Relaxed structures from a DFT study of these cases:
- tetrakis(dimethylamido)zirconium adsorbed on a full inhibitor layer of acetic acid (bound by AcOH → C2H3O2* + ½ H2; 6.7 per nm²) on bare Cu(111)
- the reaction Zr(NMe2)4 → C8H23N4Zr* + H* (by C-H scission; Zr(NMe2)4 = tetrakis(dimethylamido)zirconium) at a full inhibitor layer of acetic acid (bound by AcOH → C2H3O2* + ½ H2; 6.7 per nm²) on bare Cu(111)
- the reaction Zr(NMe2)4 → Zr(NMe2)3* + NMe2* (Zr(NMe2)4 = tetrakis(dimethylamido)zirconium) at a full inhibitor layer of acetic acid (bound by AcOH → C2H3O2* + ½ H2; 6.7 per nm²) on bare Cu(111)
- tetrakis(dimethylamido)zirconium adsorbed on a full inhibitor layer of acetic acid (bound by AcOH → C2H3O2* + ½ H2; 6.7 per nm²), less one molecule per cell, on bare Cu(111)
- the reaction Zr(NMe2)4 → Zr(NMe2)3* + NMe2* (Zr(NMe2)4 = tetrakis(dimethylamido)zirconium) at a full inhibitor layer of acetic acid (bound by AcOH → C2H3O2* + ½ H2; 6.7 per nm²), less one molecule per cell, on bare Cu(111)
- the reaction Zr(NMe2)4 → C8H23N4Zr* + H* (by C-H scission; Zr(NMe2)4 = tetrakis(dimethylamido)zirconium) at a full inhibitor layer of acetic acid (bound by AcOH → C2H3O2* + ½ H2; 6.7 per nm²), less one molecule per cell, on bare Cu(111)
- the reaction [C2H3O2]* + Zr(NMe2)4 → NMe2* + [C2H3O2]Zr(NMe2)3* (Zr(NMe2)4 = tetrakis(dimethylamido)zirconium) at a full inhibitor layer of acetic acid (bound by AcOH → C2H3O2* + ½ H2; 6.7 per nm²), less one molecule per cell, on bare Cu(111)

They can include metastable forms and reference structures, such as a clean host or a free molecule. Learned potentials proposed many of the starting structures, and made any amorphous part.

A slab (C26Cu108H51N4O18Zr), relaxed in r2SCAN+rVV10 with the first 54 atoms held:
208
Lattice="13.0813 0 0 -6.5407 11.3288 0 0 0 30" pbc="T T F"
Cu 2.907 0 6
Cu 7.267 0 6
Cu 11.628 0 6
Cu 0.727 1.259 6
Cu 5.087 1.259 6
Cu 9.448 1.259 6
Cu -1.454 2.518 6
Cu 2.907 2.518 6
Cu 7.267 2.518 6
Cu 0.727 3.776 6
Cu 5.087 3.776 6
Cu 9.448 3.776 6
Cu -1.454 5.035 6
Cu 2.907 5.035 6
Cu 7.267 5.035 6
Cu -3.634 6.294 6
Cu 0.727 6.294 6
Cu 5.087 6.294 6
Cu -1.454 7.553 6
Cu 2.907 7.553 6
Cu 7.267 7.553 6
Cu -3.634 8.811 6
Cu 0.727 8.811 6
Cu 5.087 8.811 6
Cu -5.814 10.07 6
Cu -1.453 10.07 6
Cu 2.907 10.07 6
Cu 1.454 0 8.056
Cu 5.814 0 8.056
Cu 10.174 0 8.056
Cu -0.727 1.259 8.056
Cu 3.634 1.259 8.056
Cu 7.994 1.259 8.056
Cu 1.454 2.518 8.056
Cu 5.814 2.518 8.056
Cu 10.174 2.518 8.056
Cu -0.727 3.776 8.056
Cu 3.634 3.776 8.056
Cu 7.994 3.776 8.056
Cu -2.907 5.035 8.056
Cu 1.454 5.035 8.056
Cu 5.814 5.035 8.056
Cu -0.727 6.294 8.056
Cu 3.634 6.294 8.056
Cu 7.994 6.294 8.056
Cu -2.907 7.553 8.056
Cu 1.454 7.553 8.056
Cu 5.814 7.553 8.056
Cu -5.087 8.811 8.056
Cu -0.727 8.811 8.056
Cu 3.634 8.811 8.056
Cu -2.907 10.07 8.056
Cu 1.454 10.07 8.056
Cu 5.814 10.07 8.056
Cu 6.515 1.247 10.056
Cu 10.91 1.245 10.06
Cu -0.006 2.48 10.089
Cu 4.347 2.498 10.136
Cu 8.728 2.53 10.067
Cu 2.19 3.755 10.084
Cu 6.525 3.772 10.058
Cu -0.019 5.022 10.082
Cu 4.337 5.03 10.126
Cu 8.715 5.017 10.145
Cu -2.211 6.268 10.11
Cu 2.167 6.296 10.131
Cu 6.519 6.296 10.147
Cu -0.024 7.528 10.068
Cu -2.201 8.809 10.133
Cu 2.19 8.79 10.086
Cu 4.355 10.026 10.093
Cu -0.025 10.056 10.059
Cu -6.511 11.294 10.112
Cu -2.198 11.319 10.131
Cu 2.176 11.298 10.053
Cu 2.163 1.26 10.178
Cu 10.904 3.75 10.164
Cu 4.346 7.526 10.17
Cu 8.695 7.539 10.162
Cu 6.548 8.803 10.157
Cu -4.357 10.045 10.158
Cu 9.436 1.234 12.017
Cu 7.305 2.461 12.02
Cu 0.719 3.758 12.015
Cu 0.697 8.795 12.018
Cu 0.738 11.319 12.028
Cu 5.052 11.28 12.018
Cu 5.108 3.753 12.091
Cu 2.826 5.048 12.13
Cu 7.271 4.987 12.11
Cu 0.68 6.306 12.115
Cu -1.454 7.534 12.093
Cu 2.858 10.101 12.112
Cu 2.934 0.016 12.153
Cu 0.695 1.255 12.234
Cu 5.148 1.266 12.152
Cu 2.925 2.543 12.224
Cu 11.621 2.451 12.186
Cu 9.444 3.678 12.221
Cu -1.462 4.962 12.164
Cu 9.441 6.226 12.165
Cu 4.993 6.26 12.228
Cu 7.227 7.513 12.222
Cu 2.826 7.589 12.236
Cu -3.591 8.768 12.207
Cu 5.065 8.803 12.153
Cu -5.785 10.07 12.22
Cu -1.402 10.056 12.164
N -0.546 1.675 13.768
O 6.407 4.182 13.776
O -0.682 5.994 13.797
O 2.238 4.971 14.031
H 4.957 11.12 13.987
O 2.909 0.092 14.091
O 5.535 1.219 14.093
O 9.883 3.558 14.146
O 9.434 6.284 14.115
O 5.142 8.801 14.098
O 2.606 10.212 14.063
O -0.909 10.309 14.073
O 3.169 2.939 14.174
H 0.33 3.549 14.242
O 6.994 7.552 14.197
O 2.493 7.973 14.185
O -3.308 8.499 14.151
O -5.558 10.291 14.189
O 4.935 5.784 14.254
C 11.806 0.683 14.554
C 5.755 4.919 14.609
C 5.569 0.097 14.664
C -0.03 2.639 14.729
C 2.709 3.995 14.686
C -3.556 7.39 14.709
C 6.033 8.168 14.726
C 2.556 9.121 14.702
C -4.576 10.873 14.718
H 8.714 1.207 14.813
H 7.465 2.447 14.791
H 10.902 1.123 14.991
H -0.927 8.344 14.958
C -0.728 6.214 15.054
C 9.409 3.189 15.244
C 8.364 2.116 15.313
H 0.788 2.199 15.318
H 0.673 7.717 15.292
H 12.427 0.296 15.371
H -0.823 2.944 15.416
C -0.385 7.583 15.522
O -1.013 5.312 15.88
C 6.055 4.661 16.054
C 5.581 0.086 16.169
C 2.679 4.113 16.183
H 7.121 4.837 16.219
C -3.713 7.4 16.203
C 5.873 8.14 16.222
C 2.524 9.245 16.203
C -4.498 10.947 16.22
H 5.863 3.609 16.271
O 9.795 3.691 16.349
H 8.121 1.892 16.35
H 4.899 7.701 16.444
H 6.589 0.324 16.515
H 2.257 0.645 16.521
H 4.906 0.855 16.544
H 1.637 4.114 16.513
H 3.107 5.073 16.472
H -4.432 8.17 16.474
H 1.585 9.721 16.495
H 3.337 9.898 16.523
H -3.661 10.329 16.548
H 9.046 6.429 16.574
H -0.547 7.693 16.591
H 5.868 9.163 16.602
H -1.238 10.435 16.551
H 3.211 3.291 16.658
H 5.467 5.296 16.71
H 6.653 7.562 16.708
H -2.766 7.669 16.675
H 2.6 8.275 16.688
H -5.413 10.599 16.694
H 1.069 6.299 17.243
H 11.183 0.643 17.578
Zr -1.819 4.487 17.707
H 0.408 1.356 17.957
H 9.858 1.746 17.978
N -1.302 2.558 18.248
C 10.863 1.439 18.272
C 0.946 6.217 18.321
H 8.41 3.604 18.537
C 0.024 2.13 18.639
H 0.722 2.968 18.625
H 7.597 5.167 18.708
N -0.23 5.456 18.65
H 1.857 5.744 18.725
H 0.911 7.236 18.742
N 9.707 5.226 18.856
C 8.443 4.557 19.069
H 8.926 7.17 19.146
H 10.802 0.987 19.274
H -2.401 7.017 19.359
C -3.355 6.51 19.521
H 0.029 1.695 19.651
H 8.262 4.359 20.137
C -0.293 5.238 20.088
H -1.176 4.652 20.362
H 0.591 4.693 20.452
H -0.344 6.189 20.641
H -3.506 6.411 20.607

A slab (C18Cu108H27O18), relaxed in r2SCAN+rVV10 with the first 54 atoms held:
171
Lattice="13.0813 0 0 -6.5407 11.3288 0 0 0 25" pbc="T T F"
Cu 2.907 0 6
Cu 7.267 0 6
Cu 11.628 0 6
Cu 0.727 1.259 6
Cu 5.087 1.259 6
Cu 9.448 1.259 6
Cu -1.454 2.518 6
Cu 2.907 2.518 6
Cu 7.267 2.518 6
Cu 0.727 3.776 6
Cu 5.087 3.776 6
Cu 9.448 3.776 6
Cu -1.454 5.035 6
Cu 2.907 5.035 6
Cu 7.267 5.035 6
Cu -3.634 6.294 6
Cu 0.727 6.294 6
Cu 5.087 6.294 6
Cu -1.454 7.553 6
Cu 2.907 7.553 6
Cu 7.267 7.553 6
Cu -3.634 8.811 6
Cu 0.727 8.811 6
Cu 5.087 8.811 6
Cu -5.814 10.07 6
Cu -1.453 10.07 6
Cu 2.907 10.07 6
Cu 1.454 0 8.056
Cu 5.814 0 8.056
Cu 10.174 0 8.056
Cu -0.727 1.259 8.056
Cu 3.634 1.259 8.056
Cu 7.994 1.259 8.056
Cu 1.454 2.518 8.056
Cu 5.814 2.518 8.056
Cu 10.174 2.518 8.056
Cu -0.727 3.776 8.056
Cu 3.634 3.776 8.056
Cu 7.994 3.776 8.056
Cu -2.907 5.035 8.056
Cu 1.454 5.035 8.056
Cu 5.814 5.035 8.056
Cu -0.727 6.294 8.056
Cu 3.634 6.294 8.056
Cu 7.994 6.294 8.056
Cu -2.907 7.553 8.056
Cu 1.454 7.553 8.056
Cu 5.814 7.553 8.056
Cu -5.087 8.811 8.056
Cu -0.727 8.811 8.056
Cu 3.634 8.811 8.056
Cu -2.907 10.07 8.056
Cu 1.454 10.07 8.056
Cu 5.814 10.07 8.056
Cu 2.179 1.248 10.147
Cu 6.51 1.239 10.064
Cu 10.898 1.258 10.09
Cu 4.349 2.509 10.149
Cu 8.723 2.5 10.062
Cu -2.167 3.769 10.102
Cu 2.169 3.757 10.142
Cu 6.514 3.763 10.056
Cu 0.009 4.994 10.1
Cu 4.344 5.034 10.141
Cu 8.707 5.014 10.101
Cu -2.201 6.28 10.1
Cu 6.521 6.3 10.138
Cu -0.028 7.51 10.098
Cu 8.701 7.538 10.117
Cu -2.181 8.819 10.1
Cu 2.186 8.789 10.088
Cu 6.515 8.787 10.093
Cu -4.353 10.048 10.104
Cu 4.337 10.034 10.102
Cu -0.012 10.05 10.059
Cu -2.194 11.325 10.142
Cu 2.191 11.314 10.108
Cu 6.544 11.31 10.078
Cu 0.003 2.479 10.154
Cu 2.167 6.27 10.152
Cu 4.339 7.526 10.174
Cu 7.285 2.469 12.011
Cu 0.704 8.775 12.029
Cu 5.063 11.309 12.042
Cu 9.416 1.214 12.141
Cu 5.113 3.776 12.133
Cu 9.433 3.758 12.092
Cu -1.472 5.029 12.106
Cu 7.261 4.98 12.074
Cu 9.387 6.212 12.13
Cu 0.669 6.272 12.147
Cu -1.483 7.573 12.117
Cu -3.613 8.795 12.124
Cu 7.264 10.035 12.062
Cu -1.383 10.082 12.149
Cu 0.731 11.315 12.051
Cu 0.697 1.164 12.196
Cu 5.129 1.267 12.185
Cu 2.92 2.487 12.181
Cu 11.639 2.489 12.162
Cu 0.702 3.696 12.177
Cu 2.883 5.023 12.182
Cu 5.075 6.317 12.232
Cu 2.842 7.55 12.197
Cu 7.261 7.569 12.181
Cu 5.051 8.841 12.156
Cu 2.857 10.08 12.173
Cu -3.618 11.271 12.164
O 10.128 2.478 13.596
O 6.31 4.148 13.825
O -2.586 8.142 13.818
O -0.575 5.733 13.856
O -0.728 10.288 14.033
O 0.707 0.68 14.119
O 5.489 1.177 14.137
O 3.051 2.643 14.126
O 2.963 4.884 14.131
O 9.414 6.211 14.134
O 2.462 7.775 14.118
O 7.36 8.359 14.077
O 5.235 9.071 14.099
O 2.505 10.021 14.125
O -3.783 11.089 14.11
O 0.341 3.718 14.154
O 5.475 6.18 14.23
C -0.109 4.792 14.604
C 6.078 5.154 14.6
C -3.096 7.235 14.568
C 5.671 0.049 14.665
C 1.75 0.25 14.692
C 3.065 3.764 14.7
C 6.3 8.723 14.671
C 2.437 8.895 14.696
H 7.812 2.213 14.939
C 9.885 2.695 14.901
H 8.875 0.829 15.177
C 8.736 1.884 15.429
O 10.53 3.482 15.555
H 7.718 5.222 15.9
C 6.64 5.051 15.985
C -2.983 7.476 16.041
C -0.062 5.064 16.073
C 1.811 0.319 16.193
C 3.234 3.758 16.197
C 6.282 8.757 16.174
C 2.263 8.878 16.191
C -0.78 11.305 16.165
H 0.765 5.757 16.252
H -1.943 7.698 16.283
H -3.566 8.369 16.276
H 6.496 4.046 16.378
H -0.991 5.53 16.391
H 1.193 8.801 16.402
H 0.252 11.082 16.444
H 2.683 0.915 16.463
H 8.645 2.019 16.505
H 4.076 3.116 16.456
H 5.458 8.127 16.512
H 6.073 9.775 16.506
H -1.408 10.488 16.523
H 0.909 0.766 16.604
H 5.461 0.918 16.619
H 0.095 4.142 16.625
H 3.391 4.766 16.575
H 6.205 5.796 16.646
H -3.339 6.623 16.614
H 2.753 8.003 16.614
H 7.218 8.405 16.6
H 2.645 9.793 16.639
H -4.582 10.648 16.602
H 2.339 3.331 16.652
